Relaxed structures from a DFT study of interstitial H in amorphous In-Ga-Zn oxide (In:Ga:Zn = 1:1:2)

They can include metastable forms and reference structures, such as a clean host or a free molecule. Learned potentials proposed many of the starting structures, and made any amorphous part.

A periodic cell (Ga18HIn18O90Zn36, charge +1), relaxed in HSE06:
163
Lattice="12.7258 0 0 0 12.7258 0 0 0 12.7258" pbc="T T T"
In 3.471 2.196 0.102
In 6.601 6.047 0.139
Zn 10.79 7.327 0.14
Zn 6.194 10.187 0.057
O 7.178 11.784 0.097
O 12.438 1.021 0.349
O 4.199 4.119 0.256
Ga 0.698 8.851 0.253
O 9.895 2.487 0.442
O 9.962 12.234 0.363
Zn 0.768 5.611 0.536
O 7.612 7.833 0.583
O 12.364 10.34 0.749
O 2.318 8.395 0.899
Ga 8.266 3.133 1.032
O 12.572 7.353 0.966
In 0.95 12.122 1.05
O 6.989 1.799 1.144
O 2.188 1.177 1.351
O 12.305 4.33 1.438
Zn 3.532 9.691 1.592
Zn 8.486 11.576 1.551
Zn 10.742 0.877 1.667
Zn 0.399 2.427 1.683
O 9.519 9.756 1.658
O 2.248 5.364 1.892
O 5.523 9.723 1.892
O 5.484 5.95 1.968
Ga 8.773 8.117 2.03
Ga 4.098 4.674 2.083
O 10.223 6.926 2.104
Zn 10.566 4.976 2.348
O 2.364 11.023 2.383
O 4.305 2.723 2.533
O 8.8 4.09 2.529
Zn 2.329 7.229 2.509
In 11.19 10.643 2.588
Zn 3.119 0.124 2.776
Zn 5.926 1.535 2.788
O 4.965 12.617 2.834
Zn 12.025 7.497 2.873
In 5.663 7.808 2.944
O 11.649 1.967 2.967
O 12.694 12.112 2.953
O 9.975 12.26 3.068
Ga 5.761 11.041 3.245
O 7.509 11.502 3.278
O 7.68 7.867 3.449
O 3.659 8.279 3.358
O 1.45 2.806 3.499
In 0.843 4.742 3.601
O 12.018 9.166 3.752
Ga 3.232 2.959 4.03
O 3.655 4.774 3.98
O 0.926 6.795 3.965
Ga 7.956 3.758 4.102
O 11.467 4.797 4.135
Zn 0.283 1.114 4.191
O 7.074 2.134 4.194
In 1.168 10.865 4.173
Zn 10.884 2.884 4.449
Ga 8.911 11.671 4.42
O 2.077 0.135 4.506
O 5.314 10.217 4.78
O 7.005 5.023 4.975
Zn 4.931 5.545 5.144
O 5.593 7.351 5.095
O 9.186 3.056 5.346
In 7.701 7.003 5.362
In 3.967 8.673 5.438
O 9.516 10.248 5.403
O 3.328 2.342 5.726
Zn 10.945 5.758 5.712
O 2.328 9.979 5.697
Ga 7.961 1.673 5.808
O 12.027 1.93 5.815
O 9.754 7.253 5.782
In 11.265 9.055 5.814
O 12.546 10.708 5.78
O 8.822 0.066 5.92
Ga 1.254 6.589 5.892
O 1.296 4.709 5.953
Ga 2.978 0.537 6.059
H 1.566 9.638 6.184
O 12.324 7.187 6.461
Zn 5.676 11.047 6.461
O 2.812 7.229 6.567
O 4.647 12.657 6.584
Zn 6.503 3.981 6.816
Zn 10.656 1.109 6.87
Zn 0.018 3.402 6.92
O 4.808 4.844 6.92
O 6.665 2.076 7.024
In 3.023 3.82 7.261
Zn 0.264 11.692 7.347
O 1.844 0.126 7.41
O 11.084 4.535 7.359
O 7.529 7.428 7.435
O 4.548 9.601 7.351
In 9.205 10.981 7.355
O 7.155 10.468 7.63
O 8.033 4.81 7.659
Zn 9.382 7.659 7.758
O 11.134 12.231 7.816
Ga 5.383 1.028 7.867
O 9.291 1.986 7.942
Zn 6.226 8.733 7.895
O 10.411 9.318 7.937
Ga 9.496 3.809 8.119
Zn 11.891 6.21 8.225
O 1.308 2.993 8.33
O 4.04 2.13 8.443
Zn 3.539 6.731 8.366
In 2.98 10.22 8.457
O 0.975 10.334 8.593
In 6.811 5.906 8.989
O 5.339 7.345 9.007
O 6.329 0.16 9.143
O 0.757 6.072 9.114
Zn 8.074 1.037 9.163
In 2.295 1.138 9.211
O 3.227 4.939 9.152
O 10.43 6.958 9.278
O 8.892 11.888 9.294
Zn 7.019 11.113 9.558
Ga 10.69 12.276 9.598
O 2.994 8.404 9.656
O 3.37 11.887 9.721
Zn 4.392 3.504 9.904
O 6.148 4.147 9.894
Zn 10.98 8.939 9.876
O 9.383 4.083 9.964
In 1.356 4.296 10.082
O 0.635 0.344 10.189
Zn 1.382 7.418 10.319
O 10.74 1.095 10.534
Ga 9.622 5.814 10.529
In 0.741 10.928 10.543
O 11.358 10.854 10.531
O 7.928 6.58 10.674
In 4.793 8.486 10.737
O 6.73 9.556 10.739
Zn 7.665 3.484 10.825
O 2.822 2.609 10.856
O 7.714 1.516 11.161
O 12.624 3.282 11.249
O 0.394 8.853 11.155
Ga 12.408 1.471 11.264
Zn 8.155 8.4 11.438
Ga 3.723 11.758 11.518
O 1.714 5.817 11.614
O 10.061 8.717 11.664
Zn 9.437 0.969 11.938
O 4.967 6.851 11.934
O 10.593 5.635 12.036
O 4.399 10.134 12.044
Zn 3.516 5.68 12.079
O 1.987 11.445 12.121
O 4.68 0.546 12.183
Ga 6.542 0.707 12.414
Zn 11.172 3.847 12.423
Zn 10.58 10.508 12.391
O 7.647 4.357 12.574

A periodic cell (Ga18HIn18O90Zn36, charge +1), relaxed in r2SCAN:
163
Lattice="12.7258 0 0 0 12.7258 0 0 0 12.7258" pbc="T T T"
In 6.555 5.967 0.039
Zn 6.24 10.157 0.015
Zn 10.781 7.269 0.123
O 7.211 11.778 0.051
In 3.51 2.202 0.153
O 4.376 4.073 0.239
Ga 0.688 8.85 0.262
O 12.486 1.051 0.371
O 9.928 2.447 0.42
O 9.995 12.219 0.369
Zn 0.752 5.577 0.561
O 7.591 7.773 0.576
O 12.368 10.357 0.719
O 2.337 8.423 0.824
O 12.57 7.341 0.947
Ga 8.318 3.134 1.026
In 0.985 12.158 1.111
O 7.027 1.803 1.159
O 12.274 4.291 1.327
O 2.246 1.196 1.453
Zn 3.58 9.697 1.534
Zn 8.495 11.592 1.532
O 2.527 5.492 1.583
O 9.519 9.742 1.619
Zn 10.77 0.909 1.654
Zn 0.428 2.518 1.757
O 5.594 9.734 1.853
O 5.603 5.869 1.977
Ga 8.788 8.078 1.999
Ga 4.196 4.654 2.106
O 10.242 6.881 2.092
Zn 10.692 4.928 2.363
Zn 2.38 7.232 2.413
O 2.404 10.987 2.407
O 8.927 4.052 2.52
O 4.415 2.79 2.64
In 11.187 10.653 2.57
Zn 6.014 1.544 2.842
O 4.992 12.664 2.751
Zn 3.137 0.063 2.858
Zn 12.032 7.459 2.855
In 5.733 7.758 2.868
O 11.676 1.955 2.994
O 0 12.076 2.984
O 10.002 12.288 3.072
O 3.738 8.278 3.231
Ga 5.787 11.079 3.161
O 7.525 11.571 3.242
O 1.449 2.841 3.53
O 7.724 7.903 3.456
O 11.992 9.142 3.737
O 0.995 6.858 3.885
O 3.432 4.813 4.014
Ga 3.244 2.924 4.053
Ga 8.064 3.746 4.087
Zn 0.273 1.021 4.197
O 7.218 2.097 4.21
In 1.038 4.779 4.162
O 11.578 4.81 4.181
In 1.142 10.716 4.199
Ga 8.91 11.726 4.414
Zn 10.966 2.891 4.484
O 2.081 0.016 4.579
O 5.278 10.372 4.739
O 7.054 5.003 4.88
O 5.564 7.367 5.059
In 7.668 6.955 5.343
In 3.999 8.803 5.307
O 9.281 3.106 5.397
Zn 4.393 5.84 5.357
O 9.402 10.246 5.394
O 1.958 9.285 5.457
Zn 10.965 5.784 5.707
Ga 1.333 7.518 5.685
O 12.376 10.881 5.695
O 3.333 2.282 5.75
O 9.753 7.247 5.792
In 11.176 9.12 5.777
Ga 8.033 1.736 5.913
O 12.064 1.843 5.852
O 8.832 0.074 5.953
Ga 3.021 0.483 6.085
O 1.288 4.546 6.2
O 2.974 7.031 6.403
O 12.382 7.388 6.44
Zn 5.747 11.095 6.441
Zn 6.464 4.06 6.566
O 4.696 12.67 6.621
Zn 10.634 1.088 6.863
O 4.79 4.855 6.945
O 6.624 2.17 6.99
Zn 12.72 3.32 7.016
O 4.474 9.678 7.242
Zn 0.201 11.82 7.215
In 2.986 3.791 7.302
O 11.09 4.557 7.346
O 7.469 7.449 7.413
In 9.151 10.995 7.363
O 2.005 12.523 7.486
O 7.98 4.825 7.58
Zn 9.33 7.649 7.743
O 7.106 10.452 7.664
O 11.125 12.238 7.848
Ga 5.408 1.103 7.876
O 9.224 1.99 7.875
Zn 6.127 8.73 7.859
O 10.367 9.332 7.942
Ga 9.455 3.84 8.034
Zn 11.96 6.233 8.145
Zn 3.444 6.711 8.333
O 1.274 2.853 8.434
H 0.503 9.45 8.403
In 2.977 10.423 8.372
O 4.024 2.133 8.488
O 0.851 10.337 8.57
In 6.717 5.874 8.913
O 5.245 7.354 8.973
O 6.339 0.18 9.134
O 0.788 6.132 9.101
Zn 8.085 1.052 9.188
O 3.197 4.923 9.158
O 10.435 6.944 9.211
In 2.309 1.122 9.291
O 8.867 11.887 9.314
O 2.914 8.536 9.56
Zn 6.985 11.121 9.59
Ga 10.674 12.25 9.626
O 3.339 11.901 9.794
O 9.353 4.066 9.889
Zn 10.834 8.899 9.874
Zn 4.359 3.535 9.998
O 6.108 4.188 9.987
In 1.337 4.31 10.097
O 0.591 0.278 10.176
Zn 1.419 7.407 10.372
O 10.728 1.082 10.541
Ga 9.594 5.801 10.458
O 11.312 10.796 10.538
O 7.888 6.568 10.604
In 4.702 8.481 10.721
O 6.693 9.545 10.738
In 0.684 10.929 10.679
Zn 7.67 3.476 10.796
O 2.81 2.591 10.915
O 0.413 8.864 11.146
O 7.723 1.517 11.159
O 12.587 3.267 11.193
Ga 12.402 1.459 11.275
Zn 8.1 8.352 11.432
O 1.685 5.827 11.615
Ga 3.745 11.76 11.585
O 10.015 8.671 11.667
Zn 9.425 0.934 11.945
O 10.606 5.628 11.94
O 4.886 6.885 11.988
O 4.391 10.121 12.088
O 4.703 0.542 12.199
O 2.006 11.488 12.173
Ga 6.559 0.716 12.43
Zn 11.155 3.842 12.38
Zn 3.422 5.734 12.391
Zn 10.525 10.453 12.416
O 7.755 4.358 12.54

A periodic cell (Ga18HIn18O90Zn36, charge +1), relaxed in HSE06:
163
Lattice="12.7258 0 0 0 12.7258 0 0 0 12.7258" pbc="T T T"
Zn 6.208 10.185 0.016
In 3.487 2.18 0.112
In 6.564 5.974 0.088
Zn 10.788 7.269 0.114
O 7.199 11.787 0.069
O 4.352 4.028 0.266
Ga 0.704 8.866 0.271
O 12.496 1.05 0.374
O 9.919 2.454 0.415
O 9.991 12.218 0.361
Zn 0.764 5.591 0.565
O 7.612 7.754 0.583
O 12.376 10.366 0.723
O 12.575 7.357 0.938
O 2.334 8.434 0.86
Ga 8.314 3.134 1.028
In 0.994 12.169 1.121
O 7.023 1.809 1.157
O 12.268 4.303 1.312
O 2.26 1.201 1.447
Zn 8.504 11.577 1.531
Zn 10.773 0.904 1.646
O 2.54 5.497 1.574
Zn 3.572 9.685 1.602
O 9.53 9.733 1.624
Zn 0.408 2.534 1.762
O 5.586 9.731 1.862
O 5.578 5.874 1.984
Ga 8.795 8.077 2.008
Ga 4.184 4.637 2.113
O 10.246 6.886 2.086
Zn 10.686 4.933 2.361
Zn 2.384 7.22 2.429
O 2.397 11.003 2.42
O 8.92 4.048 2.521
In 11.194 10.652 2.561
O 4.421 2.805 2.699
Zn 6.001 1.553 2.841
Zn 12.032 7.477 2.844
O 5.002 12.656 2.779
Zn 3.148 0.071 2.858
In 5.732 7.752 2.885
O 11.671 1.95 2.994
O 0 12.074 2.982
O 10.007 12.271 3.064
O 3.751 8.264 3.241
Ga 5.8 11.073 3.172
O 7.537 11.545 3.248
O 1.439 2.862 3.53
O 7.718 7.885 3.451
O 11.972 9.151 3.738
O 0.984 6.848 3.886
O 3.395 4.832 4.014
Ga 3.226 2.948 4.074
Ga 8.063 3.742 4.088
Zn 0.274 1.033 4.198
O 7.219 2.099 4.202
In 1.021 4.782 4.186
O 11.571 4.809 4.179
In 1.144 10.743 4.204
Ga 8.919 11.725 4.41
Zn 10.967 2.891 4.487
O 2.079 0.027 4.582
O 5.29 10.355 4.743
O 7.072 5.003 4.887
O 5.562 7.366 5.063
In 7.665 6.949 5.337
In 4.001 8.807 5.305
O 9.274 3.093 5.392
Zn 4.367 5.852 5.355
O 1.969 9.28 5.397
O 9.426 10.264 5.4
Zn 10.947 5.775 5.705
Ga 1.33 7.537 5.667
O 12.407 10.857 5.715
O 3.3 2.292 5.758
O 9.751 7.248 5.771
In 11.182 9.129 5.774
O 8.826 0.077 5.943
Ga 8.02 1.733 5.897
O 12.051 1.846 5.856
Ga 3.005 0.496 6.094
O 1.275 4.545 6.207
O 2.964 7.055 6.4
O 12.386 7.407 6.435
Zn 5.723 11.103 6.445
Zn 6.449 4.068 6.574
O 4.688 12.686 6.604
Zn 10.614 1.083 6.859
O 4.754 4.838 6.921
O 6.62 2.168 6.976
Zn 12.709 3.317 7.025
O 4.464 9.675 7.243
Zn 0.212 11.821 7.228
In 2.964 3.785 7.302
O 11.075 4.561 7.345
O 7.477 7.441 7.392
In 9.143 10.995 7.354
O 1.984 12.579 7.491
O 7.969 4.822 7.59
Zn 9.338 7.648 7.716
O 7.104 10.45 7.651
Zn 6.137 8.72 7.834
O 11.128 12.24 7.843
Ga 5.404 1.105 7.862
O 9.22 1.994 7.883
O 10.352 9.342 7.929
Ga 9.444 3.839 8.036
Zn 11.968 6.242 8.13
Zn 3.483 6.694 8.318
O 1.268 2.862 8.443
H 0.524 9.464 8.416
In 3.007 10.359 8.44
O 4.018 2.124 8.479
O 0.894 10.337 8.583
In 6.748 5.882 8.931
O 5.276 7.349 8.971
O 6.335 0.173 9.11
O 3.18 4.919 9.142
O 0.751 6.118 9.145
Zn 8.078 1.043 9.188
O 10.437 6.954 9.192
In 2.299 1.125 9.276
O 8.874 11.881 9.299
O 2.953 8.494 9.575
Zn 6.992 11.113 9.574
Ga 10.677 12.244 9.615
O 3.322 11.884 9.792
O 9.345 4.078 9.884
Zn 10.807 8.911 9.855
Zn 4.359 3.537 9.956
O 6.111 4.189 9.961
In 1.333 4.308 10.098
O 0.605 0.281 10.189
Ga 9.612 5.81 10.44
Zn 1.429 7.394 10.39
O 10.738 1.062 10.546
O 11.328 10.796 10.522
O 7.915 6.576 10.588
In 4.739 8.452 10.73
O 6.7 9.541 10.743
In 0.69 10.944 10.687
Zn 7.661 3.491 10.808
O 2.811 2.581 10.894
O 7.713 1.52 11.159
O 12.593 3.256 11.187
O 0.469 8.889 11.159
Ga 12.406 1.454 11.278
Zn 8.105 8.345 11.443
O 1.706 5.806 11.617
Ga 3.737 11.75 11.58
O 10.022 8.682 11.659
Zn 9.425 0.944 11.94
O 10.603 5.633 11.928
O 4.913 6.848 11.973
O 4.391 10.111 12.044
O 4.701 0.531 12.192
O 2.003 11.502 12.181
Ga 6.555 0.721 12.436
Zn 11.161 3.848 12.366
Zn 3.44 5.709 12.4
Zn 10.546 10.459 12.409
O 7.728 4.36 12.557

A periodic cell (Ga18HIn18O90Zn36, charge +1), relaxed in r2SCAN:
163
Lattice="12.7258 0 0 0 12.7258 0 0 0 12.7258" pbc="T T T"
In 6.569 5.979 0.024
Zn 6.243 10.136 0.001
In 3.489 2.214 0.103
Zn 10.793 7.27 0.147
O 4.354 4.08 0.213
Ga 0.675 8.818 0.212
O 12.485 1.059 0.402
O 9.911 2.453 0.418
O 9.987 12.218 0.526
Zn 0.74 5.53 0.586
O 7.615 7.768 0.573
O 12.357 10.309 0.729
O 2.332 8.418 0.784
Ga 8.306 3.14 1.04
O 12.582 7.325 0.977
In 0.981 12.13 1.04
O 7.041 1.782 1.156
O 2.281 1.132 1.389
O 12.257 4.248 1.373
Zn 3.608 9.685 1.445
Zn 8.425 11.508 1.47
Zn 10.768 0.98 1.604
O 2.533 5.513 1.574
O 9.497 9.733 1.632
O 5.626 9.713 1.845
Zn 0.4 2.438 1.915
O 5.621 5.87 1.963
Ga 8.78 8.051 2.014
Ga 4.205 4.668 2.074
O 10.256 6.894 2.131
Zn 10.682 4.931 2.377
Zn 2.387 7.252 2.395
O 2.443 10.971 2.357
O 8.92 4.048 2.538
In 11.165 10.608 2.544
Zn 3.279 0.017 2.631
O 4.445 2.792 2.607
O 5.116 12.628 2.706
Zn 6.032 1.568 2.84
Zn 12.046 7.476 2.887
In 5.73 7.739 2.885
O 0.036 11.999 2.918
O 11.593 1.849 3.075
O 3.737 8.301 3.232
Ga 5.851 11.034 3.169
O 7.613 11.508 3.208
O 1.525 2.921 3.447
O 7.721 7.907 3.472
O 10.207 12.231 3.478
O 12.012 9.166 3.801
O 1.011 6.882 3.89
Ga 3.286 2.977 4.019
O 3.488 4.857 3.988
Ga 8.075 3.74 4.119
In 1.058 4.8 4.132
In 1.168 10.665 4.109
O 7.213 2.095 4.223
O 11.586 4.81 4.189
H 1.635 0.729 4.324
Zn 11.822 0.275 4.412
O 2.309 0.043 4.487
Zn 11.005 2.925 4.539
Ga 8.855 11.624 4.522
O 5.329 10.375 4.76
O 7.061 5.012 4.888
O 5.573 7.386 5.075
In 4.002 8.822 5.31
O 9.272 3.071 5.429
Zn 4.412 5.855 5.361
In 7.683 6.963 5.372
O 1.934 9.326 5.46
O 9.359 10.162 5.506
O 12.348 11.205 5.542
O 3.355 2.344 5.715
Zn 10.973 5.808 5.701
Ga 1.331 7.536 5.698
O 9.755 7.248 5.818
In 11.204 9.184 5.846
Ga 8.015 1.701 5.918
O 11.946 1.757 5.89
O 8.654 12.709 6.035
Ga 3.103 0.572 6.134
O 1.271 4.533 6.17
O 2.972 7.062 6.407
O 12.37 7.407 6.415
Zn 5.735 11.101 6.492
O 4.775 0.004 6.577
Zn 6.459 4.074 6.575
O 6.644 2.2 7.021
Zn 12.717 3.286 6.983
O 4.783 4.875 6.953
Zn 10.641 1.135 7.088
O 4.447 9.68 7.247
In 2.97 3.814 7.296
O 11.089 4.543 7.328
Zn 0.23 11.724 7.29
O 7.489 7.473 7.439
O 1.963 12.689 7.405
In 9.117 10.97 7.456
O 7.984 4.85 7.574
O 7.069 10.447 7.739
Zn 9.355 7.676 7.771
Ga 5.437 1.122 7.9
Zn 6.112 8.726 7.871
O 11.099 12.197 7.893
O 9.199 2.004 7.956
Ga 9.449 3.862 8.035
O 10.414 9.341 7.969
Zn 11.957 6.232 8.124
O 1.264 2.867 8.413
Zn 3.45 6.701 8.351
In 2.866 10.25 8.382
O 4.02 2.137 8.459
O 0.845 10.341 8.538
In 6.739 5.885 8.924
O 5.257 7.349 8.983
O 0.783 6.081 9.07
O 6.322 0.194 9.183
Zn 8.071 1.048 9.241
In 2.296 1.105 9.246
O 3.197 4.92 9.163
O 10.465 6.949 9.23
O 8.844 11.88 9.394
O 2.917 8.432 9.608
Zn 6.947 11.129 9.649
O 3.345 11.851 9.73
Ga 10.66 12.224 9.675
O 9.358 4.089 9.891
Zn 11.04 8.867 9.911
Zn 4.366 3.535 9.971
O 6.119 4.186 9.981
In 1.329 4.288 10.093
O 0.6 0.314 10.198
Zn 1.362 7.376 10.336
Ga 9.616 5.815 10.474
In 0.714 10.905 10.529
O 10.714 1.045 10.611
O 7.899 6.568 10.623
O 11.323 10.811 10.604
In 4.707 8.463 10.737
Zn 7.685 3.485 10.799
O 6.692 9.524 10.771
O 2.805 2.591 10.876
O 0.322 8.814 11.107
O 7.72 1.526 11.188
O 12.569 3.268 11.197
Ga 12.405 1.464 11.295
Zn 8.144 8.359 11.428
Ga 3.717 11.743 11.524
O 1.642 5.804 11.62
O 10.047 8.663 11.679
Zn 9.396 0.903 11.991
O 10.594 5.624 11.978
O 4.88 6.88 12.008
O 4.383 10.123 12.098
O 1.976 11.41 12.112
O 4.679 0.524 12.184
Ga 6.528 0.718 12.424
Zn 11.166 3.843 12.405
Zn 3.392 5.747 12.368
Zn 10.561 10.445 12.423
O 7.746 4.353 12.549
O 7.215 11.771 12.698

A periodic cell (Ga18HIn18O90Zn36, charge +1), relaxed in HSE06:
163
Lattice="12.7258 0 0 0 12.7258 0 0 0 12.7258" pbc="T T T"
Zn 6.213 10.167 0.003
In 3.473 2.192 0.065
In 6.578 5.989 0.072
Zn 10.797 7.272 0.142
O 4.334 4.038 0.236
Ga 0.685 8.833 0.218
O 12.501 1.062 0.402
O 9.904 2.461 0.41
O 9.985 12.219 0.519
Zn 0.753 5.547 0.591
O 7.639 7.751 0.584
O 12.364 10.32 0.733
O 2.325 8.429 0.816
Ga 8.303 3.141 1.039
O 12.584 7.34 0.971
In 0.994 12.141 1.046
O 7.039 1.79 1.151
O 2.307 1.126 1.377
O 12.248 4.264 1.356
Zn 3.604 9.676 1.491
Zn 8.436 11.502 1.48
Zn 10.778 0.985 1.58
O 2.547 5.519 1.565
O 9.506 9.731 1.651
Zn 0.375 2.468 1.921
O 5.625 9.711 1.858
O 5.599 5.877 1.972
Ga 8.786 8.055 2.029
Ga 4.196 4.652 2.08
O 10.259 6.902 2.129
Zn 10.675 4.938 2.376
Zn 2.394 7.242 2.409
O 2.44 10.984 2.368
O 8.912 4.046 2.538
In 11.177 10.606 2.539
Zn 3.293 0.02 2.635
O 4.454 2.809 2.658
O 5.127 12.619 2.726
Zn 6.022 1.574 2.832
Zn 12.05 7.488 2.88
In 5.728 7.734 2.903
O 0.041 11.996 2.913
O 11.579 1.848 3.067
O 3.749 8.293 3.241
Ga 5.862 11.029 3.182
O 7.623 11.494 3.224
O 1.519 2.944 3.44
O 7.713 7.888 3.472
O 10.219 12.21 3.476
O 12.008 9.173 3.798
O 1.004 6.869 3.892
Ga 3.272 2.999 4.034
O 3.457 4.873 3.989
Ga 8.068 3.74 4.117
In 1.168 10.679 4.107
O 7.216 2.096 4.21
In 1.042 4.8 4.159
O 11.581 4.805 4.187
H 1.649 0.742 4.317
Zn 11.825 0.279 4.398
O 2.311 0.054 4.49
Zn 10.995 2.92 4.54
Ga 8.871 11.623 4.524
O 5.331 10.365 4.765
O 7.07 5.011 4.898
O 5.57 7.387 5.08
In 4.002 8.823 5.308
O 9.258 3.067 5.422
Zn 4.389 5.865 5.361
In 7.678 6.953 5.37
O 1.944 9.323 5.414
O 9.377 10.173 5.516
O 12.366 11.184 5.549
O 3.333 2.354 5.719
Zn 10.952 5.79 5.701
Ga 1.327 7.554 5.683
O 9.747 7.239 5.798
In 11.218 9.2 5.841
Ga 8 1.702 5.897
O 11.919 1.75 5.888
O 8.684 0 6.027
Ga 3.088 0.588 6.141
O 1.255 4.518 6.178
O 2.961 7.08 6.404
O 12.371 7.429 6.408
Zn 5.707 11.1 6.5
O 4.75 0.002 6.586
Zn 6.442 4.078 6.589
O 4.747 4.859 6.935
O 6.633 2.189 6.998
Zn 12.703 3.267 6.992
Zn 10.594 1.105 7.061
In 2.947 3.807 7.296
O 11.075 4.545 7.328
O 4.438 9.666 7.251
Zn 0.245 11.727 7.295
O 1.922 0.04 7.4
O 7.498 7.464 7.424
In 9.117 10.962 7.454
O 7.969 4.842 7.588
Zn 9.367 7.674 7.742
O 7.071 10.444 7.725
Zn 6.122 8.714 7.848
Ga 5.431 1.121 7.892
O 11.102 12.191 7.889
O 9.195 2.01 7.968
Ga 9.439 3.859 8.041
O 10.411 9.345 7.954
Zn 11.965 6.237 8.112
Zn 3.488 6.685 8.338
O 1.257 2.876 8.423
In 2.897 10.201 8.44
O 4.013 2.128 8.451
O 0.89 10.354 8.548
In 6.768 5.892 8.945
O 5.285 7.344 8.987
O 3.179 4.915 9.147
O 0.751 6.073 9.109
O 6.322 0.187 9.161
Zn 8.067 1.039 9.239
In 2.285 1.113 9.238
O 10.469 6.959 9.216
O 8.852 11.873 9.38
O 2.952 8.4 9.627
Zn 6.955 11.121 9.632
O 3.339 11.839 9.727
Ga 10.666 12.22 9.662
Zn 4.365 3.54 9.934
O 9.35 4.104 9.89
Zn 11.023 8.874 9.901
O 6.121 4.188 9.957
In 1.323 4.289 10.092
O 0.615 0.315 10.21
Zn 1.374 7.366 10.355
Ga 9.631 5.825 10.46
In 0.718 10.914 10.53
O 10.725 1.024 10.617
O 7.923 6.579 10.612
O 11.336 10.811 10.587
Zn 7.674 3.502 10.811
In 4.738 8.438 10.75
O 6.693 9.525 10.782
O 2.805 2.583 10.859
O 0.359 8.832 11.117
O 7.711 1.529 11.186
O 12.573 3.257 11.188
Ga 12.41 1.458 11.295
Zn 8.147 8.356 11.441
Ga 3.709 11.733 11.519
O 1.663 5.785 11.621
O 10.053 8.677 11.678
Zn 9.395 0.913 11.983
O 10.59 5.632 11.969
O 4.906 6.847 11.995
O 4.376 10.112 12.075
O 1.971 11.422 12.112
O 4.681 0.513 12.174
Ga 6.527 0.721 12.428
Zn 11.172 3.852 12.387
Zn 3.411 5.72 12.375
Zn 10.584 10.457 12.415
O 7.719 4.358 12.565
O 7.207 11.781 12.724
